Relaxed structures: GaAs0.4375Sb0.5625/In0.125Ga0.875As on In0.125Al0.875As(001)

Each layer is strained to the substrate's lattice, and an alloy is one quasirandom cell.

A superlattice of the two layers (As33Ga44In4Sb15), relaxed in r2SCAN:
96
Lattice="8.0865 0 0 0 8.0865 0 0 0 35.3054" pbc="T T T"
Ga 4.035 4.037 0.748
Ga 0.014 4.069 0.654
Ga 0.085 8.063 0.748
Ga 3.95 0 0.792
As 1.999 0.006 2.261
Sb 6.08 0.019 2.296
Sb 6.1 4.018 2.296
Sb 1.992 4.058 2.287
Ga 2.014 6.176 3.736
Ga 1.958 1.936 3.772
Ga 6.174 2.018 3.945
Ga 6.066 6.062 3.861
As 0.083 2.004 5.34
Sb 4.005 2.009 5.377
Sb 0.047 6.079 5.387
Sb 3.99 6.082 5.389
Ga 0.091 0.114 6.865
Ga 0.107 3.927 6.85
Ga 3.943 0.006 6.994
Ga 3.927 4.041 6.975
As 1.973 0.034 8.405
Sb 6.102 0.043 8.406
As 1.975 4.012 8.415
Sb 6.098 4.011 8.414
Ga 1.932 6.072 9.766
Ga 2.004 2.017 9.858
Ga 6.195 6.088 9.952
Ga 6.068 2.008 10.053
As 3.984 1.984 11.326
Sb 4.008 6.095 11.348
As 0.049 2.012 11.354
As 0.077 6.094 11.356
Ga 0.036 4.049 12.705
Ga 0.097 0.017 12.796
Ga 4.021 3.921 12.752
Ga 3.934 0.119 12.894
Sb 2.02 4.009 14.337
Sb 6.077 4 14.295
Sb 6.09 0.048 14.351
As 1.983 0.082 14.357
Ga 2.047 6.173 15.73
Ga 1.938 1.967 15.935
Ga 6.013 6.047 15.853
Ga 6.175 2.048 15.998
Sb 0.033 6.001 17.312
As 0.029 2.093 17.441
Sb 3.982 6.091 17.439
Sb 4.039 2 17.486
In 0.014 0.039 19.004
Ga 0.052 4.005 18.957
Ga 3.993 4.06 19.044
Ga 4.018 8.069 19.098
As 6.085 4.126 20.33
As 2.002 4.026 20.479
As 5.99 7.992 20.481
As 2.083 0.007 20.568
Ga 2.031 2.033 21.936
In 6.051 2.056 21.896
Ga 2.016 6.043 21.906
Ga 6.069 6.022 21.883
As 4.046 6.037 23.294
As 8.081 6.053 23.307
As 0.079 2.02 23.387
As 3.959 2.028 23.403
Ga 0.013 4.052 24.74
Ga 4.028 4.058 24.729
Ga 0.009 8.065 24.736
Ga 4.031 8.055 24.726
As 6.048 4.04 26.099
As 2.036 4.053 26.121
As 2.023 8.067 26.142
As 6.06 8.08 26.122
Ga 2.037 2.035 27.512
Ga 6.046 2.033 27.508
Ga 2.035 6.044 27.511
Ga 6.044 6.045 27.506
As 0.006 5.971 28.842
As 4.044 2.02 28.943
As 8.084 2.109 28.868
As 4.029 6.058 28.921
Ga 0.009 4.06 30.338
Ga 4.036 4.054 30.338
In 0.024 8.068 30.341
Ga 4.022 8.067 30.326
As 6.063 4.131 31.716
As 2.027 4.045 31.764
As 5.964 7.988 31.761
As 2.125 8.086 31.852
Ga 2.045 2.041 33.2
In 6.048 2.017 33.22
Ga 2.057 6.046 33.205
Ga 6.032 6.064 33.22
As 0.011 6.087 34.574
As 0.107 2.001 34.666
As 3.94 2.02 34.713
As 4.034 6.057 34.666
